Relaxed structures from a DFT study of interstitial Ti at the Frank partial of interstitial type in Si (Fd-3m)

They can include metastable forms and reference structures, such as a clean host or a free molecule. Learned potentials proposed many of the starting structures, and made any amorphous part.

The defect in the dipole's cell (Si624Ti, charge +1, net moment 1 μB), relaxed in r2SCAN:
625
Lattice="20.0514 -20.3168 -0.0005 20.2121 20.3168 -0.0013 0 0 15.3992" pbc="T T T"
Si 25.355 -12.404 0.015
Si 18.649 -9.761 0.012
Si 20.898 -9.017 0.034
Si 14.136 -6.767 0.037
Si 25.545 6.843 0
Si 18.799 9.02 0.033
Si 21.046 9.773 0.01
Si 14.339 12.391 0.016
Si 25.371 -10.063 0.053
Si 27.657 -9.542 0.096
Si 27.656 -7.164 0.11
Si 20.921 -6.666 0.073
Si 29.924 -6.6 0.116
Si 23.201 -5.985 0.096
Si 16.371 -5.899 0.062
Si 23.241 -3.607 0.133
Si 16.383 -3.519 0.113
Si 11.802 -2.808 0.115
Si 18.662 -2.742 0.122
Si 21.04 2.751 0.121
Si 27.891 2.894 0.109
Si 23.322 3.526 0.089
Si 16.455 3.602 0.134
Si 23.332 5.917 0.06
Si 16.497 5.977 0.094
Si 9.778 6.552 0.127
Si 18.775 6.669 0.072
Si 12.043 7.132 0.114
Si 12.041 9.512 0.097
Si 14.324 10.048 0.053
Si 29.949 -4.215 0.153
Si 25.532 -2.921 0.166
Si 18.711 -0.371 0.189
Si 20.987 0.38 0.178
Si 14.168 2.89 0.162
Si 9.758 4.157 0.172
Si 25.506 -0.5 0.267
Si 14.177 0.471 0.275
Si 11.916 -0.295 0.421
Si 27.83 0.224 0.368
Si 8.297 -1.335 1.468
Si 31.347 1.353 1.513
Si 6.009 -1.134 1.593
Si 33.644 1.144 1.612
Si 19.735 -19.149 1.748
Si 35.835 -1.948 1.739
Si 33.724 -1.119 1.666
Si 5.949 1.126 1.65
Si 3.838 1.953 1.735
Si 37.799 1.977 1.732
Si 22.082 18.351 1.729
Si 19.934 19.158 1.748
Si 17.555 -15.998 1.831
Si 19.751 -15.208 1.85
Si 6.385 -4.759 1.836
Si 8.504 -3.629 1.835
Si 31.205 3.669 1.823
Si 33.32 4.795 1.825
Si 19.934 15.215 1.849
Si 22.127 16.011 1.83
Si 24.115 -16.065 1.865
Si 26.441 -13.259 1.94
Si 13.089 -13.195 1.857
Si 19.75 -12.878 1.892
Si 15.271 -12.225 1.88
Si 21.985 -12.155 1.914
Si 15.277 -9.868 1.918
Si 10.818 -9.546 1.883
Si 17.505 -9.017 1.941
Si 10.859 -7.174 1.88
Si 33.332 -4.744 1.895
Si 35.624 -4.25 1.866
Si 26.675 3.844 1.94
Si 6.36 4.734 1.894
Si 26.701 6.219 1.947
Si 28.865 7.279 1.874
Si 22.196 9.037 1.938
Si 28.891 9.644 1.878
Si 24.419 9.905 1.914
Si 17.706 12.152 1.915
Si 24.429 12.26 1.88
Si 19.939 12.884 1.892
Si 13.254 13.247 1.941
Si 26.614 13.233 1.859
Si 28.742 -10.455 2.027
Si 22.005 -9.821 1.956
Si 24.282 -9.203 1.98
Si 31.005 -7.515 2.035
Si 24.3 -6.843 2.016
Si 17.521 -6.654 1.983
Si 26.585 -6.245 2.04
Si 12.983 -6.021 1.965
Si 19.785 -5.885 2.002
Si 12.97 -3.588 2.03
Si 19.814 -3.517 2.044
Si 15.232 -2.735 2.045
Si 24.486 2.805 2.041
Si 19.887 3.531 2.042
Si 19.917 5.895 2
Si 13.11 6.2 2.043
Si 22.177 6.673 1.979
Si 15.39 6.822 2.016
Si 8.694 7.485 2.037
Si 15.412 9.185 1.981
Si 17.685 9.817 1.956
Si 10.958 10.426 2.026
Si 26.623 -3.847 2.07
Si 28.914 -3.258 2.112
Si 22.11 -2.799 2.065
Si 22.099 -0.41 2.128
Si 17.574 0.422 2.12
Si 17.599 2.797 2.062
Si 10.793 3.152 2.131
Si 13.073 3.795 2.078
Si 15.307 -0.341 2.173
Si 24.39 0.3 2.192
Si 10.878 0.716 2.421
Ti 26.882 1.243 2.418
Si 28.859 -0.883 2.464
Si 8.824 -0.067 3.331
Si 30.841 0.048 3.368
Si 5.031 -1.923 3.54
Si 32.531 -1.602 3.587
Si 2.875 -1.158 3.644
Si 36.792 1.168 3.646
Si 7.149 1.595 3.57
Si 34.634 1.938 3.551
Si 20.75 -18.346 3.677
Si 36.835 -1.145 3.662
Si 2.837 1.154 3.659
Si 34.505 4.23 3.747
Si 29.994 4.293 3.736
Si 18.922 18.353 3.677
Si 20.827 -16.004 3.771
Si 23.044 -15.269 3.793
Si 16.462 -15.231 3.762
Si 23.075 -12.956 3.837
Si 16.427 -12.91 3.803
Si 18.639 -12.107 3.821
Si 11.969 -10.197 3.809
Si 14.128 -9.148 3.847
Si 9.71 -6.529 3.798
Si 5.18 -4.211 3.752
Si 9.728 -4.141 3.784
Si 32.251 -3.89 3.818
Si 7.444 3.878 3.816
Si 30.023 6.649 3.792
Si 32.151 7.767 3.784
Si 25.575 9.214 3.849
Si 27.742 10.27 3.812
Si 21.051 12.114 3.82
Si 27.785 12.632 3.791
Si 23.261 12.928 3.802
Si 16.615 12.955 3.837
Si 23.223 15.248 3.761
Si 16.642 15.27 3.794
Si 18.857 16.011 3.77
Si 25.355 -12.404 3.866
Si 25.371 -10.063 3.905
Si 18.642 -9.769 3.863
Si 27.657 -9.541 3.949
Si 20.889 -9.029 3.884
Si 14.14 -6.76 3.887
Si 20.908 -6.683 3.925
Si 23.183 -6.015 3.946
Si 16.374 -5.895 3.912
Si 27.938 3.084 3.86
Si 23.327 5.922 3.908
Si 16.497 5.977 3.944
Si 18.775 6.669 3.923
Si 25.547 6.826 3.906
Si 18.799 9.02 3.883
Si 12.041 9.512 3.948
Si 21.047 9.772 3.861
Si 14.324 10.048 3.904
Si 14.338 12.392 3.867
Si 27.656 -7.162 3.968
Si 29.923 -6.593 3.98
Si 29.945 -4.204 4.031
Si 23.218 -3.649 3.987
Si 16.386 -3.517 3.963
Si 25.5 -2.992 4.001
Si 11.802 -2.808 3.966
Si 18.664 -2.74 3.976
Si 18.711 -0.369 4.039
Si 21.039 2.754 3.971
Si 14.168 2.891 4.012
Si 23.319 3.537 3.97
Si 16.455 3.602 3.984
Si 9.758 4.157 4.022
Si 9.778 6.552 3.978
Si 12.043 7.132 3.965
Si 20.986 0.384 4.054
Si 14.177 0.471 4.125
Si 25.472 -0.613 4.157
Si 11.915 -0.296 4.271
Si 27.778 -0.054 4.346
Si 8.296 -1.335 5.318
Si 31.351 1.356 5.328
Si 6.008 -1.134 5.443
Si 33.729 -1.116 5.512
Si 5.948 1.126 5.5
Si 33.646 1.147 5.451
Si 19.737 -19.148 5.597
Si 35.839 -1.947 5.59
Si 3.837 1.954 5.585
Si 37.801 1.977 5.58
Si 22.082 18.351 5.578
Si 19.934 19.158 5.597
Si 24.115 -16.065 5.715
Si 17.556 -15.998 5.681
Si 19.751 -15.208 5.7
Si 13.081 -13.201 5.71
Si 19.75 -12.878 5.743
Si 15.265 -12.23 5.732
Si 10.814 -9.559 5.735
Si 10.857 -7.183 5.733
Si 6.384 -4.758 5.687
Si 33.331 -4.743 5.747
Si 35.623 -4.248 5.716
Si 8.504 -3.629 5.686
Si 31.16 3.666 5.655
Si 6.36 4.734 5.744
Si 33.292 4.787 5.673
Si 28.846 7.241 5.73
Si 28.889 9.615 5.737
Si 24.428 12.262 5.733
Si 19.939 12.884 5.742
Si 26.613 13.235 5.712
Si 19.934 15.215 5.699
Si 22.127 16.011 5.681
Si 26.441 -13.259 5.791
Si 21.985 -12.154 5.765
Si 15.273 -9.872 5.77
Si 22.006 -9.82 5.807
Si 24.282 -9.201 5.833
Si 17.501 -9.021 5.792
Si 17.518 -6.659 5.834
Si 12.981 -6.025 5.816
Si 26.756 3.648 5.841
Si 26.725 6.079 5.818
Si 22.178 6.673 5.833
Si 22.196 9.036 5.789
Si 15.412 9.185 5.831
Si 17.686 9.816 5.806
Si 24.418 9.908 5.773
Si 17.706 12.152 5.765
Si 13.254 13.248 5.793
Si 28.742 -10.455 5.878
Si 31.006 -7.516 5.891
Si 24.302 -6.841 5.87
Si 26.584 -6.234 5.897
Si 19.78 -5.889 5.854
Si 26.618 -3.832 5.934
Si 12.969 -3.591 5.881
Si 19.813 -3.524 5.896
Si 22.102 -2.8 5.914
Si 15.231 -2.736 5.896
Si 24.504 2.747 5.875
Si 17.599 2.797 5.911
Si 19.887 3.531 5.894
Si 13.073 3.795 5.928
Si 19.917 5.895 5.851
Si 13.111 6.2 5.893
Si 15.39 6.822 5.867
Si 8.694 7.485 5.888
Si 10.958 10.425 5.879
Si 28.904 -3.222 6.001
Si 22.135 -0.419 5.973
Si 15.306 -0.342 6.022
Si 24.403 0.346 6.027
Si 17.573 0.421 5.971
Si 10.793 3.152 5.981
Si 10.878 0.716 6.271
Si 28.838 -0.82 6.358
Si 8.824 -0.067 7.181
Si 30.867 0.076 7.201
Si 5.03 -1.922 7.39
Si 32.536 -1.594 7.434
Si 7.149 1.595 7.42
Si 34.636 1.939 7.393
Si 20.749 -18.345 7.527
Si 2.874 -1.157 7.494
Si 36.837 -1.144 7.513
Si 2.836 1.155 7.51
Si 36.793 1.169 7.493
Si 18.923 18.354 7.527
Si 20.826 -16.004 7.621
Si 23.044 -15.269 7.643
Si 16.457 -15.23 7.608
Si 9.709 -6.531 7.648
Si 5.179 -4.21 7.602
Si 9.728 -4.143 7.634
Si 29.968 4.177 7.621
Si 34.497 4.231 7.59
Si 29.991 6.57 7.642
Si 32.125 7.728 7.638
Si 27.785 12.628 7.641
Si 23.223 15.249 7.612
Si 16.643 15.269 7.643
Si 18.857 16.011 7.62
Si 23.076 -12.956 7.687
Si 16.428 -12.908 7.653
Si 25.356 -12.404 7.717
Si 18.642 -12.103 7.671
Si 11.957 -10.224 7.661
Si 18.648 -9.763 7.713
Si 14.118 -9.161 7.698
Si 20.896 -9.017 7.735
Si 14.135 -6.77 7.737
Si 32.247 -3.883 7.667
Si 7.445 3.878 7.666
Si 25.562 6.809 7.735
Si 18.799 9.019 7.733
Si 25.58 9.199 7.697
Si 21.046 9.772 7.711
Si 27.74 10.266 7.661
Si 21.05 12.113 7.67
Si 14.339 12.391 7.718
Si 23.26 12.929 7.654
Si 16.615 12.955 7.687
Si 25.371 -10.062 7.755
Si 27.657 -9.539 7.8
Si 27.655 -7.16 7.818
Si 20.921 -6.667 7.775
Si 29.923 -6.593 7.835
Si 23.2 -5.983 7.796
Si 16.369 -5.9 7.763
Si 23.244 -3.607 7.836
Si 16.383 -3.52 7.813
Si 11.801 -2.809 7.816
Si 18.662 -2.742 7.824
Si 21.049 2.747 7.815
Si 27.908 2.83 7.785
Si 23.331 3.527 7.796
Si 16.455 3.601 7.834
Si 23.337 5.912 7.755
Si 16.497 5.976 7.794
Si 9.778 6.552 7.828
Si 18.775 6.668 7.773
Si 12.043 7.131 7.815
Si 12.042 9.511 7.8
Si 14.324 10.048 7.755
Si 29.942 -4.205 7.888
Si 25.529 -2.902 7.862
Si 18.714 -0.37 7.886
Si 20.99 0.374 7.887
Si 14.168 2.89 7.862
Si 9.758 4.157 7.872
Si 25.525 -0.477 7.98
Si 14.177 0.47 7.975
Si 11.915 -0.297 8.121
Si 27.781 0.298 8.134
Si 8.296 -1.335 9.168
Si 31.384 1.353 9.185
Si 6.008 -1.134 9.292
Si 33.671 1.146 9.303
Si 19.734 -19.147 9.447
Si 35.842 -1.949 9.44
Si 33.734 -1.116 9.362
Si 5.947 1.127 9.35
Si 3.836 1.954 9.436
Si 37.797 1.979 9.43
Si 22.08 18.354 9.428
Si 19.931 19.159 9.448
Si 17.551 -15.996 9.529
Si 19.748 -15.207 9.549
Si 6.384 -4.759 9.536
Si 8.503 -3.629 9.535
Si 31.188 3.654 9.525
Si 33.305 4.786 9.53
Si 19.934 15.215 9.549
Si 22.125 16.014 9.529
Si 24.116 -16.065 9.565
Si 26.442 -13.259 9.641
Si 13.08 -13.204 9.559
Si 19.751 -12.876 9.592
Si 15.264 -12.23 9.581
Si 21.987 -12.151 9.615
Si 15.273 -9.873 9.619
Si 10.81 -9.567 9.584
Si 17.502 -9.02 9.641
Si 10.857 -7.189 9.582
Si 33.332 -4.74 9.593
Si 35.625 -4.25 9.566
Si 6.361 4.734 9.594
Si 28.841 7.222 9.576
Si 22.197 9.032 9.637
Si 28.888 9.602 9.582
Si 24.421 9.901 9.617
Si 17.706 12.152 9.614
Si 24.429 12.257 9.581
Si 19.938 12.883 9.591
Si 26.612 13.234 9.56
Si 13.254 13.25 9.642
Si 28.742 -10.454 9.728
Si 22.009 -9.816 9.656
Si 24.285 -9.193 9.681
Si 31.007 -7.517 9.741
Si 24.308 -6.83 9.717
Si 17.519 -6.659 9.683
Si 26.588 -6.216 9.742
Si 12.979 -6.029 9.665
Si 19.781 -5.887 9.702
Si 12.968 -3.593 9.73
Si 19.814 -3.523 9.744
Si 15.23 -2.737 9.745
Si 24.475 2.746 9.733
Si 19.891 3.528 9.737
Si 26.731 3.613 9.705
Si 19.92 5.892 9.699
Si 26.722 6.055 9.654
Si 13.111 6.198 9.742
Si 22.182 6.668 9.676
Si 15.39 6.821 9.716
Si 8.695 7.485 9.738
Si 15.412 9.184 9.681
Si 17.686 9.816 9.655
Si 10.958 10.425 9.729
Si 26.625 -3.807 9.777
Si 28.902 -3.167 9.832
Si 22.101 -2.794 9.762
Si 22.127 -0.417 9.819
Si 17.575 0.419 9.818
Si 17.602 2.795 9.759
Si 10.794 3.151 9.831
Si 13.073 3.793 9.777
Si 15.307 -0.343 9.872
Si 24.391 0.349 9.871
Si 28.819 -0.722 10.128
Si 10.878 0.715 10.121
Si 8.824 -0.067 11.03
Si 30.86 0.076 11.047
Si 5.03 -1.921 11.239
Si 32.533 -1.59 11.282
Si 2.873 -1.157 11.344
Si 36.796 1.169 11.348
Si 7.149 1.595 11.269
Si 34.641 1.939 11.252
Si 20.746 -18.344 11.378
Si 36.835 -1.145 11.365
Si 2.834 1.155 11.36
Si 34.503 4.231 11.448
Si 18.922 18.353 11.378
Si 20.827 -16.003 11.468
Si 23.045 -15.267 11.492
Si 16.461 -15.229 11.462
Si 23.077 -12.954 11.536
Si 16.429 -12.907 11.502
Si 18.642 -12.102 11.521
Si 11.957 -10.226 11.509
Si 14.118 -9.162 11.547
Si 9.708 -6.533 11.496
Si 5.178 -4.208 11.45
Si 9.727 -4.144 11.482
Si 32.251 -3.879 11.515
Si 7.445 3.878 11.515
Si 29.966 4.177 11.472
Si 29.989 6.568 11.491
Si 32.124 7.727 11.487
Si 25.581 9.191 11.541
Si 27.741 10.26 11.506
Si 21.05 12.112 11.519
Si 27.785 12.624 11.487
Si 23.257 12.933 11.497
Si 16.616 12.955 11.537
Si 16.644 15.269 11.493
Si 23.221 15.252 11.458
Si 18.858 16.011 11.47
Si 25.357 -12.401 11.565
Si 25.373 -10.058 11.603
Si 18.648 -9.761 11.562
Si 27.658 -9.533 11.648
Si 20.897 -9.016 11.584
Si 14.135 -6.77 11.586
Si 20.922 -6.665 11.623
Si 23.202 -5.98 11.644
Si 16.37 -5.9 11.611
Si 23.316 3.532 11.648
Si 23.333 5.914 11.606
Si 16.498 5.976 11.644
Si 18.776 6.667 11.62
Si 25.564 6.796 11.575
Si 18.799 9.019 11.582
Si 12.043 9.507 11.647
Si 21.047 9.769 11.559
Si 14.324 10.048 11.604
Si 14.339 12.392 11.566
Si 27.656 -7.151 11.663
Si 29.921 -6.577 11.676
Si 29.942 -4.179 11.714
Si 23.244 -3.604 11.683
Si 16.384 -3.52 11.663
Si 25.53 -2.897 11.709
Si 11.801 -2.81 11.665
Si 18.662 -2.742 11.672
Si 18.713 -0.37 11.736
Si 20.988 0.376 11.735
Si 21.04 2.748 11.668
Si 27.898 2.838 11.65
Si 14.17 2.89 11.711
Si 16.457 3.6 11.682
Si 9.758 4.156 11.721
Si 9.779 6.551 11.677
Si 12.044 7.129 11.664
Si 25.52 -0.475 11.823
Si 14.178 0.47 11.824
Si 11.916 -0.297 11.971
Si 27.77 0.314 11.957
Si 8.296 -1.335 13.016
Si 31.373 1.357 13.037
Si 6.008 -1.134 13.142
Si 33.723 -1.116 13.216
Si 5.948 1.127 13.2
Si 33.662 1.147 13.156
Si 19.734 -19.148 13.3
Si 35.834 -1.947 13.291
Si 3.836 1.953 13.285
Si 37.798 1.978 13.285
Si 22.081 18.352 13.279
Si 19.933 19.158 13.298
Si 24.114 -16.065 13.414
Si 17.559 -15.997 13.379
Si 19.754 -15.206 13.398
Si 13.081 -13.202 13.408
Si 19.753 -12.875 13.441
Si 15.265 -12.229 13.43
Si 10.813 -9.563 13.433
Si 10.857 -7.186 13.43
Si 6.383 -4.757 13.383
Si 33.333 -4.741 13.442
Si 35.625 -4.25 13.414
Si 8.503 -3.628 13.383
Si 31.179 3.659 13.379
Si 6.36 4.733 13.443
Si 33.302 4.788 13.383
Si 28.843 7.229 13.425
Si 28.89 9.608 13.429
Si 24.426 12.266 13.423
Si 19.939 12.883 13.441
Si 26.611 13.237 13.405
Si 19.934 15.215 13.399
Si 22.126 16.011 13.38
Si 26.441 -13.26 13.489
Si 21.988 -12.15 13.464
Si 15.274 -9.872 13.468
Si 22.01 -9.815 13.505
Si 24.286 -9.192 13.53
Si 17.503 -9.02 13.49
Si 17.519 -6.658 13.532
Si 12.98 -6.027 13.514
Si 19.918 5.894 13.549
Si 26.722 6.068 13.506
Si 22.18 6.669 13.527
Si 22.196 9.034 13.488
Si 15.412 9.184 13.53
Si 17.686 9.816 13.505
Si 24.414 9.912 13.452
Si 17.706 12.151 13.464
Si 13.254 13.249 13.49
Si 28.742 -10.455 13.574
Si 31.007 -7.519 13.578
Si 24.307 -6.829 13.565
Si 26.589 -6.218 13.592
Si 19.782 -5.887 13.551
Si 26.624 -3.808 13.621
Si 12.969 -3.592 13.58
Si 19.813 -3.523 13.593
Si 22.102 -2.796 13.61
Si 15.23 -2.737 13.594
Si 24.473 2.744 13.577
Si 17.6 2.796 13.612
Si 19.888 3.531 13.589
Si 26.719 3.625 13.564
Si 13.074 3.794 13.627
Si 13.111 6.199 13.592
Si 15.39 6.821 13.565
Si 8.694 7.484 13.586
Si 10.958 10.423 13.572
Si 28.907 -3.19 13.677
Si 22.126 -0.419 13.667
Si 15.307 -0.342 13.722
Si 24.39 0.35 13.718
Si 17.575 0.42 13.668
Si 10.794 3.151 13.68
Si 28.85 -0.736 13.916
Si 10.878 0.716 13.97
Si 8.825 -0.067 14.88
Si 30.86 0.088 14.911
Si 5.031 -1.923 15.089
Si 32.523 -1.593 15.136
Si 7.149 1.595 15.119
Si 34.629 1.938 15.108
Si 20.75 -18.346 15.227
Si 2.875 -1.158 15.194
Si 36.834 -1.145 15.214
Si 2.837 1.154 15.21
Si 36.788 1.168 15.2
Si 18.922 18.353 15.227
Si 20.827 -16.004 15.32
Si 23.044 -15.269 15.342
Si 16.469 -15.228 15.308
Si 9.71 -6.526 15.344
Si 5.18 -4.211 15.301
Si 9.728 -4.139 15.331
Si 29.973 4.202 15.334
Si 34.513 4.232 15.293
Si 29.997 6.59 15.342
Si 32.132 7.738 15.336
Si 27.741 10.276 15.349
Si 27.785 12.636 15.334
Si 23.261 12.927 15.349
Si 23.223 15.248 15.31
Si 16.643 15.269 15.343
Si 18.857 16.01 15.32
Si 23.075 -12.957 15.386
Si 16.432 -12.906 15.35
Si 18.644 -12.102 15.37
Si 11.959 -10.216 15.359
Si 14.121 -9.158 15.396
Si 32.253 -3.885 15.365
Si 7.444 3.878 15.365
Si 25.573 9.228 15.379
Si 21.051 12.113 15.369
Si 16.615 12.955 15.386
